Relaxed surfaces of Nd5NSe4 (C2/m)

Miller indices refer to the conventional cell with roughly a = 7.2 Å, b = 20.4 Å, c = 7.2 Å, beta = 109.1°. A slab's termination, or an adsorbate's site, needn't be the most stable one. Unless it was free, the lattice is the bulk crystal's, which may come from another functional.

A (10-1) slab with N added as an adsorbate (7 N, 30 Nd and 24 Se atoms), relaxed in RPBE with the first 38 atoms held:
61
Lattice="8.4217 0 0 0 20.5631 0 0 0 22.0662" pbc="T T F"
Se 2.101 0 6.62
Se 2.111 4.211 6.563
Se 6.317 8.342 6.576
Se 6.317 12.221 6.576
Se 2.111 16.352 6.563
Se 6.346 0 6.651
Se 6.352 4.222 6.698
Se 6.352 16.341 6.698
Nd 4.246 2.137 6.991
Nd 0.244 6.519 6.98
Nd 3.926 6.589 6.98
N 2.118 8.328 7.041
Nd 0.401 10.282 7.002
Nd 3.839 10.282 6.998
N 2.118 12.235 7.041
Nd 0.244 14.044 6.98
Nd 3.926 13.974 6.98
Nd 4.246 18.426 6.991
Nd 8.416 2.077 7.317
Nd 8.416 18.486 7.317
Nd 2.135 8.241 9.717
Nd 2.135 12.322 9.717
Nd 1.768 0 9.768
Nd 6.653 0 9.798
Se 4.211 1.931 9.783
N 0 2.081 9.783
Nd 1.917 3.92 9.758
Nd 6.505 3.92 9.808
Se 4.211 6.044 9.783
Se 0 6.181 9.783
Se 0 10.282 9.783
Se 4.211 10.282 9.783
Se 0 14.382 9.783
Se 4.211 14.519 9.783
Nd 1.917 16.643 9.758
Nd 6.505 16.643 9.808
N 0 18.482 9.783
Se 4.211 18.632 9.783
Nd 6.239 8.188 9.793
Nd 6.336 12.33 9.9
N 5.663 7.802 12.099
Nd 0.036 18.519 12.244
Nd 8.4 2.046 12.257
N 6.583 12.66 12.374
Nd 4.226 2.093 12.578
Nd 4.07 6.214 12.558
Nd 4.727 14.084 12.6
Nd 8.419 14.413 12.567
Nd 4.214 18.514 12.576
Nd 8.374 10.869 12.755
Se 2.087 0.017 12.904
Se 2.027 4.044 12.852
Se 2.142 8.403 12.928
Nd 5.027 9.887 12.9
Se 2.163 16.468 12.881
Se 6.352 -0.002 12.973
Se 6.325 4.217 12.966
Se 6.373 16.493 13.04
Se 2.367 12.475 13.06
Nd 7.604 7.444 13.239
N 7.032 9.493 13.912

A (10-1) slab (6 N, 30 Nd and 24 Se atoms), relaxed in RPBE with the first 38 atoms held:
60
Lattice="8.4217 0 0 0 20.5631 0 0 0 22.0662" pbc="T T F"
Se 2.101 0 6.62
Se 2.111 4.211 6.563
Se 6.317 8.342 6.576
Se 6.317 12.221 6.576
Se 2.111 16.352 6.563
Se 6.346 0 6.651
Se 6.352 4.222 6.698
Se 6.352 16.341 6.698
Nd 4.246 2.137 6.991
Nd 0.244 6.519 6.98
Nd 3.926 6.589 6.98
N 2.118 8.328 7.041
Nd 0.401 10.282 7.002
Nd 3.839 10.282 6.998
N 2.118 12.235 7.041
Nd 0.244 14.044 6.98
Nd 3.926 13.974 6.98
Nd 4.246 18.426 6.991
Nd 8.416 2.077 7.317
Nd 8.416 18.486 7.317
Nd 2.135 8.241 9.717
Nd 2.135 12.322 9.717
Nd 1.768 0 9.768
Nd 6.653 0 9.798
Se 4.211 1.931 9.783
N 0 2.081 9.783
Nd 1.917 3.92 9.758
Nd 6.505 3.92 9.808
Se 4.211 6.044 9.783
Se 0 6.181 9.783
Se 0 10.282 9.783
Se 4.211 10.282 9.783
Se 0 14.382 9.783
Se 4.211 14.519 9.783
Nd 1.917 16.643 9.758
Nd 6.505 16.643 9.808
N 0 18.482 9.783
Se 4.211 18.632 9.783
Nd 6.29 8.249 9.853
Nd 6.291 12.314 9.854
Nd 0.008 2.076 12.251
Nd 0.007 18.488 12.252
N 6.305 8.323 12.533
N 6.31 12.241 12.534
Nd 4.175 2.135 12.575
Nd 8.175 6.529 12.589
Nd 4.497 6.595 12.589
Nd 4.586 10.281 12.571
Nd 8.024 10.283 12.567
Nd 4.496 13.969 12.59
Nd 8.173 14.033 12.59
Nd 4.174 18.425 12.576
Se 2.077 0 12.91
Se 6.321 0 12.942
Se 2.073 4.222 12.871
Se 2.069 16.343 12.87
Se 6.313 4.213 12.999
Se 2.108 8.339 12.995
Se 2.105 12.223 12.995
Se 6.312 16.351 13
